Relaxed surfaces of WBi2MoTi4 (P4/mmm)

Miller indices refer to the conventional cell with roughly a = 4.8 Å, c = 6.2 Å. A slab's termination, or an adsorbate's site, needn't be the most stable one. Unless it was free, the lattice is the bulk crystal's, which may come from another functional.

A (001) slab (12 Bi, 6 Mo, 24 Ti and 6 W atoms), relaxed in r2SCAN:
48
Lattice="6.944 0 0 0 6.944 0 0 0 32.7143" pbc="T T F"
Bi 0 0 7.342
Bi 3.472 0 7.357
Ti 1.733 1.859 8.939
Ti 5.211 1.859 8.939
Ti 1.733 5.085 8.939
Ti 5.211 5.085 8.939
Mo 0 3.472 10.32
W 3.472 3.472 10.313
W 0 0 10.359
Mo 3.472 0 10.368
Ti 1.735 1.72 11.707
Ti 5.209 1.72 11.707
Ti 1.735 5.224 11.707
Ti 5.209 5.224 11.707
Bi 0 0 13.367
Bi 3.472 0 13.37
Bi 0 3.472 13.357
Bi 3.472 3.472 13.352
Ti 1.735 1.741 14.997
Ti 5.209 1.741 14.997
Ti 1.735 5.203 14.997
Ti 5.209 5.203 14.997
W 0 0 16.36
Mo 3.472 0 16.359
Mo 0 3.472 16.355
W 3.472 3.472 16.354
Ti 1.737 1.731 17.717
Ti 5.207 1.731 17.717
Ti 1.737 5.213 17.717
Ti 5.207 5.213 17.717
Bi 0 3.472 19.344
Bi 3.472 3.472 19.348
Bi 0 0 19.363
Bi 3.472 0 19.358
Ti 1.737 1.752 21.007
Ti 5.207 1.752 21.007
Ti 1.737 5.192 21.007
Ti 5.207 5.192 21.007
Mo 0 3.472 22.347
W 0 0 22.401
Mo 3.472 0 22.394
W 3.472 3.472 22.356
Ti 1.739 1.613 23.775
Ti 5.205 1.613 23.775
Ti 1.739 5.331 23.775
Ti 5.205 5.331 23.775
Bi 0 3.472 25.358
Bi 3.472 3.472 25.373

A (111) slab (16 Bi, 8 Mo, 32 Ti and 8 W atoms), relaxed in r2SCAN:
64
Lattice="6.944 0 0 0 13.8495 0 0 0 26.7561" pbc="T T F"
Mo 0 6.602 7.878
W 0 13.531 7.872
Bi 0 2.509 8.428
Ti 1.623 4.799 8.446
Ti 5.321 4.799 8.446
Ti 1.626 11.715 8.434
Ti 5.318 11.715 8.434
Bi 3.472 2.555 8.538
Bi 0 9.44 8.494
Bi 3.472 9.471 8.527
Ti 1.693 0.339 9.576
Ti 5.25 0.339 9.576
Ti 1.683 7.261 9.574
Ti 5.261 7.261 9.574
W 3.472 12.064 10.444
W 0 5.127 10.495
Mo 3.472 5.141 10.456
Mo 0 12.053 10.489
Ti 1.745 3.097 11.126
Ti 5.199 3.097 11.126
Ti 1.741 10.023 11.126
Ti 5.202 10.023 11.126
Bi 3.472 7.801 11.848
Bi 0 0.891 11.872
Bi 3.472 0.871 11.854
Bi 0 7.806 11.872
Ti 1.748 5.485 12.558
Ti 5.196 5.485 12.558
Ti 1.739 12.415 12.552
Ti 5.205 12.415 12.552
W 3.472 3.435 13.389
Mo 0 3.452 13.37
W 0 10.376 13.368
Mo 3.472 10.359 13.386
Ti 1.733 1.396 14.204
Ti 5.211 1.396 14.204
Ti 1.724 8.326 14.198
Ti 5.22 8.326 14.198
Bi 0 6.01 14.908
Bi 3.472 6.005 14.884
Bi 0 12.94 14.902
Bi 3.472 12.92 14.884
Ti 1.731 3.788 15.63
Ti 5.213 3.788 15.63
Ti 1.727 10.714 15.63
Ti 5.217 10.714 15.63
W 0 1.747 16.312
Mo 3.472 1.758 16.267
Mo 0 8.67 16.3
W 3.472 8.684 16.262
Ti 1.789 6.55 17.182
Ti 5.155 6.55 17.182
Ti 1.779 13.472 17.18
Ti 5.165 13.472 17.18
Bi 0 4.34 18.23
Bi 0 11.256 18.219
Ti 1.846 2.096 18.322
Ti 5.098 2.096 18.322
Bi 3.472 4.371 18.262
Ti 1.849 9.012 18.311
Ti 5.095 9.012 18.311
Bi 3.472 11.302 18.328
W 3.472 0.28 18.885
Mo 3.472 7.209 18.878

A (212) slab (24 Bi, 12 Mo, 48 Ti and 12 W atoms), relaxed in r2SCAN:
96
Lattice="11.5037 0 0 5.2627 14.1801 0 0 0 25.3662" pbc="T T F"
Bi 12.154 6.091 6.778
Ti 6.435 1.032 7.785
Mo 8.953 1.171 7.78
Ti 2.948 7.856 7.795
Bi 5.423 3.663 7.854
Bi 13.817 10.585 7.917
Ti 2.602 4.343 8.044
Bi 9.945 8.933 8.163
Ti 10.882 11.562 8.202
Bi 1.47 1.813 8.411
W 11.233 3.963 8.442
Ti 8.373 3.494 8.489
Ti 5.29 10.428 8.56
W 7.989 10.904 8.65
Bi 7.774 6.273 8.943
Bi 16.243 13.208 8.87
Ti 13.265 13.399 9.099
Ti 4.819 6.331 9.172
Mo 13.431 6.29 9.42
Ti 10.577 6.379 9.39
Ti 7.596 13.422 9.422
Mo 10.38 13.481 9.465
Ti 10.092 1.698 9.835
Ti 7.069 8.934 9.932
Ti 4.233 1.538 9.998
Ti 12.523 8.594 10.035
W 4.027 8.739 10.101
W 7.181 1.712 10.151
Ti 12.096 4.257 10.732
Bi 3.532 4.187 10.837
Ti 9.006 11.336 10.793
Ti 6.484 4.21 10.901
Mo 9.294 4.285 10.919
Ti 14.887 11.228 10.898
Bi 11.927 11.27 10.87
Mo 6.16 11.349 10.97
Bi 5.761 6.89 11.795
Ti 2.785 6.992 11.845
Ti 5.661 13.866 11.807
Bi 14.156 13.941 11.762
Ti 11.173 14.095 11.815
Ti 8.772 6.822 11.889
W 11.468 6.792 11.869
W 8.357 13.88 11.872
Bi 10.991 2.316 12.617
Ti 8.002 2.536 12.609
Ti 2.464 2.143 12.688
Mo 5.218 2.35 12.677
Bi 7.825 9.441 12.749
Mo 13.598 9.407 12.689
Ti 4.848 9.614 12.678
Ti 10.813 9.221 12.757
Ti 4.527 4.765 13.521
Ti 10.043 4.935 13.478
W 7.348 4.965 13.497
W 15.721 12.057 13.494
Bi 13.055 4.867 13.571
Ti 12.906 11.842 13.551
Bi 9.922 11.996 13.605
Ti 6.914 12.071 13.559
Mo 1.152 0.408 14.396
Mo 9.522 7.472 14.447
Ti 3.929 0.529 14.468
Bi 6.889 0.487 14.496
Ti 12.332 7.547 14.466
Bi 3.781 7.57 14.53
Ti 9.81 0.421 14.573
Ti 6.72 7.5 14.634
W 11.634 10.045 15.215
W 3.285 3.018 15.265
Ti 6.293 3.163 15.331
Ti 11.747 2.823 15.434
Ti 14.583 10.219 15.368
Ti 8.724 10.059 15.532
Mo 5.385 5.467 15.946
Ti 4.979 12.515 15.944
Mo 13.698 12.456 15.902
Ti 8.239 5.378 15.976
Ti 2.493 5.426 16.194
Ti 10.813 12.538 16.267
Bi 11.042 5.484 16.423
Bi 7.835 12.729 16.496
W 10.827 0.853 16.716
Ti 2.022 1.328 16.806
W 7.583 7.794 16.925
Ti 10.443 8.262 16.878
Bi 5.842 9.944 16.956
Ti 7.934 0.195 17.164
Bi 8.871 2.824 17.203
Ti 4.71 7.414 17.322
Bi 4.999 1.172 17.449
Bi 13.393 8.094 17.513
Ti 4.364 3.901 17.571
Mo 9.863 10.586 17.586
Ti 12.38 10.724 17.582
Bi 6.662 5.666 18.589

A (111) slab (8 Bi, 4 Mo, 16 Ti and 4 W atoms), relaxed in r2SCAN with the first 12 atoms held:
32
Lattice="6.944 0 0 3.472 6.9247 0 0 0 25.9391" pbc="T T F"
Ti 1.736 3.131 11.191
Ti 5.208 3.131 11.191
Bi 3.472 0.851 11.876
Bi 6.944 0.851 11.876
Ti 5.208 5.496 12.561
Ti 8.68 5.496 12.561
W 3.472 3.443 13.378
Mo 6.944 3.443 13.378
Ti 1.736 1.391 14.195
Ti 5.208 1.391 14.195
Bi 3.472 6.035 14.88
Bi 6.944 6.035 14.88
W 3.472 6.577 7.845
Mo 6.944 6.586 7.836
Ti 5.212 4.762 8.311
Ti 8.676 4.762 8.311
Bi 6.944 2.489 8.52
Bi 3.472 2.499 8.577
Ti 1.734 0.28 9.602
Ti 5.209 0.28 9.602
Mo 3.472 5.097 10.482
W 6.944 5.095 10.476
Ti 5.208 3.834 15.635
Ti 8.68 3.834 15.635
Mo 3.472 1.725 16.282
W 6.944 1.725 16.29
Ti 5.2 6.497 17.154
Ti 8.688 6.497 17.154
Ti 1.75 2.013 18.175
Ti 5.194 2.013 18.175
Bi 3.472 4.328 18.224
Bi 6.944 4.318 18.224

A (102) slab (10 Bi, 5 Mo, 20 Ti and 5 W atoms), relaxed in r2SCAN with the first 16 atoms held:
40
Lattice="4.9101 0 0 0 11.5037 0 0 0 28.6929" pbc="T T F"
Ti 0 9.048 12.26
Bi 0 0.489 12.372
W 0 6.241 12.372
Ti 0 3.434 12.485
Ti 2.455 6.953 13.538
Mo 2.455 4.145 13.651
Bi 2.455 9.897 13.651
Ti 2.455 1.338 13.763
Ti 0 4.857 14.817
W 0 2.049 14.93
Bi 0 7.801 14.93
Ti 0 10.746 15.042
Ti 2.455 2.761 16.096
Bi 2.455 5.705 16.208
Mo 2.455 11.457 16.208
Ti 2.455 8.65 16.321
Ti 0 10.973 7.619
Mo 2.455 0.26 8.671
Ti 2.455 9.3 8.779
Bi 0 4.687 9.524
Ti 0 1.315 9.588
W 0 10.133 9.906
Ti 0 7.46 9.98
Bi 2.455 2.629 10.905
Ti 2.455 5.594 11.041
Ti 2.455 11.073 10.998
Mo 2.455 8.229 11.156
Ti 0 0.647 17.358
W 0 9.441 17.505
Bi 0 3.536 17.635
Ti 0 6.579 17.582
Ti 2.455 10.194 18.613
Mo 2.455 7.411 18.715
Ti 2.455 4.686 18.885
Bi 2.455 1.575 19.006
W 0 5.611 19.856
Ti 0 8.125 19.99
Bi 0 11.13 20.218
Ti 2.455 6.215 21.006
Bi 2.455 9.017 21.354
